Relaxed structures: Mo(110) on LaPO4(010) (monazite structure)

The metal film is strained to fit the substrate, and the learned potential PET-MAD placed it. DFT then relaxed the substrate's upper half and the film's two nearest planes, with the rest of the film rigid.

The substrate's slab alone (8 La, 32 O and 8 P atoms), relaxed in r2SCAN+rVV10:
48
Lattice="-3.8744 5.2095 0 -4.4025 -5.2095 0 0 0 33.2143" pbc="T T F"
O -5.61 -0.474 5.5
O -3.218 -1.29 6.146
P -4.724 -1.242 6.48
La -6.732 1.346 6.584
O -5.141 -2.728 6.654
O -0.38 -0.24 6.805
O -4.594 2.405 6.962
La -2.506 0.94 7.718
P -4.262 3.72 7.71
O -4.801 -0.417 7.815
O -2.875 3.44 8.296
O -1.446 -1.162 8.793
O -6.91 1.172 8.957
O -5.453 -3.491 9.569
La -5.795 -0.864 10.035
O -3.553 0.679 10.044
P -3.999 -3.548 10.058
O -3.657 -2.124 10.493
O -3.336 3.088 10.982
O -3.894 -4.588 11.201
La -1.649 -0.934 11.271
P -3.709 1.632 11.26
O -5.215 1.678 11.612
O -2.823 1.033 12.364
O -5.454 -1.033 12.478
O -3.063 -1.678 13.23
P -4.569 -1.632 13.581
La -6.63 0.933 13.57
O -4.384 4.588 13.639
O -4.941 -3.087 13.86
O -4.622 2.126 14.348
O -4.725 -0.678 14.797
La -2.484 0.865 14.805
P -4.28 3.548 14.781
O -2.825 3.492 15.27
O -1.367 -1.17 15.882
O -6.838 1.163 16.045
O -5.407 -3.439 16.545
O -3.479 0.421 17.022
P -4.018 -3.718 17.129
La -5.776 -0.939 17.121
O -3.686 -2.402 17.876
O -7.9 0.243 18.035
O -3.139 2.73 18.184
La -1.548 -1.345 18.255
P -3.557 1.243 18.356
O -5.063 1.291 18.691
O -2.673 0.475 19.337

The strained film alone (24 Mo atoms), relaxed in r2SCAN+rVV10:
24
Lattice="-3.8744 5.2095 0 -4.4025 -5.2095 0 0 0 33.2143" pbc="T T F"
Mo -3.922 -2.7 21.636
Mo -5.859 -0.096 21.636
Mo -3.101 -0.096 21.636
Mo -0.342 -0.096 21.636
Mo -5.038 2.509 21.636
Mo -2.279 2.509 21.636
Mo -4.896 -1.397 23.746
Mo -2.137 -1.397 23.746
Mo -6.833 1.208 23.746
Mo -4.074 1.208 23.746
Mo -1.315 1.208 23.746
Mo -3.252 3.813 23.746
Mo -3.927 -2.7 25.968
Mo -5.864 -0.095 25.968
Mo -3.105 -0.095 25.968
Mo -0.346 -0.095 25.968
Mo -5.042 2.509 25.968
Mo -2.283 2.509 25.968
Mo -4.895 -1.398 28.191
Mo -2.136 -1.398 28.191
Mo -6.832 1.207 28.191
Mo -4.073 1.207 28.191
Mo -1.314 1.207 28.191
Mo -3.252 3.812 28.191
